Relaxed crystal structures

HgC3NH10I3 (P21/c), relaxed in r2SCAN+rVV10:
{"group": "P2_1/c", "cell": {"a": 8.807, "b": 15.478, "c": 8.609, "beta": 91.05}, "sites": [["N", "4e", 0.2197, 0.0422, 0.2515], ["H", "4e", 0.0584, 0.1039, 0.3915], ["H", "4e", 0.1252, 0.148, 0.1296], ["H", "4e", 0.1406, 0.0021, 0.1989], ["H", "4e", 0.1392, 0.0072, 0.4717], ["H", "4e", 0.2484, 0.1043, 0.4669], ["H", "4e", 0.2901, 0.1021, 0.0447], ["H", "4e", 0.3082, 0.1664, 0.2163], ["H", "4e", 0.3464, 0.5624, 0.8421], ["H", "4e", 0.3975, 0.5285, 0.6519], ["H", "4e", 0.4504, 0.036, 0.3164], ["Hg", "4e", 0.2522, 0.7153, 0.3038], ["C", "4e", 0.1615, 0.0661, 0.407], ["C", "4e", 0.237, 0.1205, 0.1527], ["C", "4e", 0.3645, 0.507, 0.7667], ["I", "4e", 0.0223, 0.6706, 0.7463], ["I", "4e", 0.2056, 0.5401, 0.3292], ["I", "4e", 0.467, 0.7325, 0.0419]]}

PbHg2I6 (C2/c), relaxed in r2SCAN+rVV10:
{"group": "C2/c", "cell": {"a": 14.547, "b": 13.415, "c": 7.767, "beta": 100.86}, "sites": [["Pb", "4e", 0, 0.1004, 0.25], ["Hg", "8f", 0.1726, 0.4182, 0.3184], ["I", "8f", 0.1241, 0.09, 0.6409], ["I", "8f", 0.1268, 0.2533, 0.0999], ["I", "8f", 0.1184, 0.4017, 0.6424]]}

Hg2CdI6 (C2/c), relaxed in r2SCAN+rVV10:
{"group": "C2/c", "cell": {"a": 15.756, "b": 14.324, "c": 7.174, "beta": 116.2}, "sites": [["Hg", "8f", 0.2018, 0.0876, 0.3685], ["Cd", "4e", 0, 0.321, 0.25], ["I", "8f", 0.118, 0.4244, 0.6125], ["I", "8f", 0.1235, 0.2473, 0.1063], ["I", "8f", 0.1238, 0.0871, 0.6436]]}

Ba2HgI6 (P21/c), relaxed in r2SCAN+rVV10:
{"group": "P2_1/c", "cell": {"a": 7.604, "b": 9.146, "c": 12.878, "beta": 124.76}, "sites": [["Ba", "4e", 0.3046, 0.1182, 0.7489], ["Hg", "2a", 0, 0, 0], ["I", "4e", 0.1431, 0.0193, 0.2518], ["I", "4e", 0.2097, 0.6762, 0.0506], ["I", "4e", 0.4062, 0.1779, 0.056]]}

RbHgI3 (P21/c), relaxed in r2SCAN+rVV10:
{"group": "P2_1/c", "cell": {"a": 8.115, "b": 8.679, "c": 13.87, "beta": 119.38}, "sites": [["Rb", "4e", 0.1276, 0.0947, 0.2095], ["Hg", "4e", 0.2782, 0.5558, 0.08], ["I", "4e", 0.0612, 0.2331, 0.4435], ["I", "4e", 0.3338, 0.7066, 0.9279], ["I", "4e", 0.4377, 0.0617, 0.7866]]}

AuHg4I2 (I4/mmm), relaxed in r2SCAN+rVV10:
{"group": "I4/mmm", "cell": {"a": 5.329, "c": 16.263}, "sites": [["Au", "2a", 0, 0, 0], ["Hg", "4c", 0, 0.5, 0], ["Hg", "4e", 0, 0, 0.1607], ["I", "4e", 0, 0, 0.3304]]}
